Relaxed surfaces of Ga2BeO4 (Pnma)

Miller indices refer to the conventional cell with roughly a = 9.3 Å, b = 3.0 Å, c = 9.3 Å. A slab's termination, or an adsorbate's site, needn't be the most stable one. Unless it was free, the lattice is the bulk crystal's, which may come from another functional.

A (001) slab (16 Be, 32 Ga and 64 O atoms), relaxed in r2SCAN:
112
Lattice="2.9655 0 0 0 18.4239 0 0 0 33.0957" pbc="T T F"
O 1.439 6.779 7.07
O 1.441 15.991 7.074
Ga 2.694 5.51 7.622
Ga 2.702 14.724 7.623
O 1.141 4.313 7.764
O 1.15 13.525 7.765
Ga 2.044 8.045 8.3
O 0.564 9.144 8.341
Ga 2.041 17.257 8.306
O 0.561 18.356 8.343
Be 1.058 3.423 9.03
Be 1.068 12.634 9.029
O 2.594 2.543 9.397
O 2.514 6.447 9.426
O 2.603 11.754 9.396
O 2.521 15.659 9.428
Ga 0.543 0.911 10.033
Ga 0.548 10.121 10.033
Be 0.977 6.057 10.268
Be 0.985 15.267 10.27
O 1.014 4.429 10.428
O 1.023 13.64 10.429
O 2.059 9.108 10.558
O 2.055 18.321 10.559
Ga 2.46 3.478 11.276
Ga 2.47 12.689 11.276
O 0.901 2.17 11.673
O 0.87 6.747 11.731
O 0.909 11.382 11.672
O 0.876 15.958 11.732
Ga 2.235 8.083 12.233
Ga 2.231 17.296 12.235
O 0.731 9.078 12.917
O 0.724 18.29 12.917
Be 0.828 1.364 13.006
O 2.361 4.401 12.977
Be 0.848 10.575 13.006
O 2.377 13.612 12.978
Ga 0.852 5.684 13.402
Ga 0.863 14.895 13.402
O 2.319 6.882 13.938
O 2.326 16.093 13.938
O 0.837 2.198 14.313
O 0.882 11.409 14.313
Ga 2.329 3.437 14.818
Ga 2.36 12.648 14.818
O 0.855 4.698 15.208
Be 2.356 7.699 15.247
O 0.874 13.909 15.208
Be 2.311 16.911 15.247
O 2.356 9.197 15.411
O 2.283 18.409 15.409
Ga 0.807 0.991 16.018
Ga 0.877 10.204 16.019
O 2.312 2.314 16.479
O 2.365 11.526 16.48
O 2.379 6.922 16.582
O 2.317 16.134 16.582
Ga 0.858 5.597 17.042
Ga 0.868 14.809 17.042
O 2.33 4.589 17.645
O 2.36 13.802 17.646
Be 2.288 3.093 17.814
Be 2.394 12.305 17.815
O 0.788 0.092 17.853
O 0.92 9.304 17.854
Ga 2.394 8.042 18.24
Ga 2.287 17.254 18.24
O 0.898 6.802 18.747
O 0.824 16.015 18.746
O 2.209 2.276 19.125
O 2.468 11.488 19.125
Ga 0.744 1.08 19.661
Ga 0.968 10.291 19.662
O 0.666 4.47 20.135
Be 0.833 5.962 20.052
O 2.432 9.012 20.084
O 1.048 13.682 20.135
Be 0.883 15.174 20.051
O 2.246 18.224 20.083
Ga 2.157 3.473 20.828
Ga 2.522 12.685 20.828
O 0.715 2.148 21.339
O 0.998 11.36 21.34
O 0.908 6.777 21.382
O 0.804 15.989 21.382
Ga 2.463 8.073 21.771
Ga 2.215 17.285 21.77
O 2.04 4.511 22.474
O 2.638 13.723 22.474
O 1.017 9.024 22.636
O 0.695 18.236 22.635
Be 0.709 1.453 22.807
Be 1.003 10.665 22.808
Ga 0.532 5.482 23.023
Ga 1.18 14.694 23.023
O 2.231 1.811 23.655
O 2.591 7.135 23.667
O 2.447 11.022 23.656
O 2.087 16.347 23.666
Be 1.044 7.996 23.998
Be 0.668 17.208 23.997
O 0.577 4.524 24.713
O 1.136 13.736 24.713
Ga 2.069 3.437 24.888
Ga 2.609 12.649 24.888
O 1.061 8.891 25.293
O 0.652 18.103 25.292
Ga 2.165 0.792 25.399
Ga 2.513 10.004 25.4
O 1.516 2.269 26.167
O 0.194 11.482 26.168

A (100) slab (8 Be, 16 Ga and 32 O atoms), relaxed in r2SCAN:
56
Lattice="2.9655 0 0 0 9.6337 0 0 0 32.275" pbc="T T F"
Be 0.655 7.66 6.824
O 2.138 6.868 6.916
O 0.655 9.165 7.001
Ga 2.138 0.178 8.111
Ga 2.138 5.861 8.449
O 0.655 1.123 8.993
O 2.138 4.065 8.989
O 2.138 8.367 9.308
O 0.655 6.158 9.523
Ga 0.655 4.164 10.248
Ga 0.655 7.941 10.384
Be 0.655 1.213 10.513
O 0.655 2.542 11.307
O 0.655 9.596 11.473
O 2.138 4.71 11.561
O 2.138 7.407 11.675
Be 2.138 6.024 12.38
Ga 2.138 3.038 12.701
Ga 2.138 9.082 12.74
O 2.138 1.228 13.652
O 0.655 3.625 13.721
O 2.138 6.153 13.886
O 0.655 8.636 13.983
Ga 0.655 0.804 14.929
Ga 0.655 6.809 14.865
Be 0.655 3.794 15.227
O 0.655 2.466 16.021
O 0.655 5.108 16.053
O 2.138 0.291 16.163
O 2.138 7.282 16.195
Be 2.138 8.611 16.989
Ga 2.138 5.621 17.287
Ga 2.138 1.992 17.351
O 2.138 3.819 18.233
O 0.655 1.336 18.33
O 2.138 8.442 18.495
O 0.655 6.045 18.565
Ga 0.655 4.265 19.476
Ga 0.655 7.855 19.515
Be 0.655 1.207 19.836
O 0.655 2.59 20.541
O 2.138 4.779 20.743
O 0.655 9.526 20.655
O 2.138 7.359 20.909
Be 2.138 6.03 21.703
Ga 2.138 3.124 21.832
Ga 2.138 8.981 21.968
O 2.138 1.341 22.693
O 0.655 3.55 22.908
O 2.138 5.94 23.223
O 0.655 8.882 23.227
Ga 0.655 1.044 23.767
Ga 0.655 4.995 24.105
O 2.138 4.348 25.215
O 0.655 2.051 25.301
Be 2.138 2.843 25.392
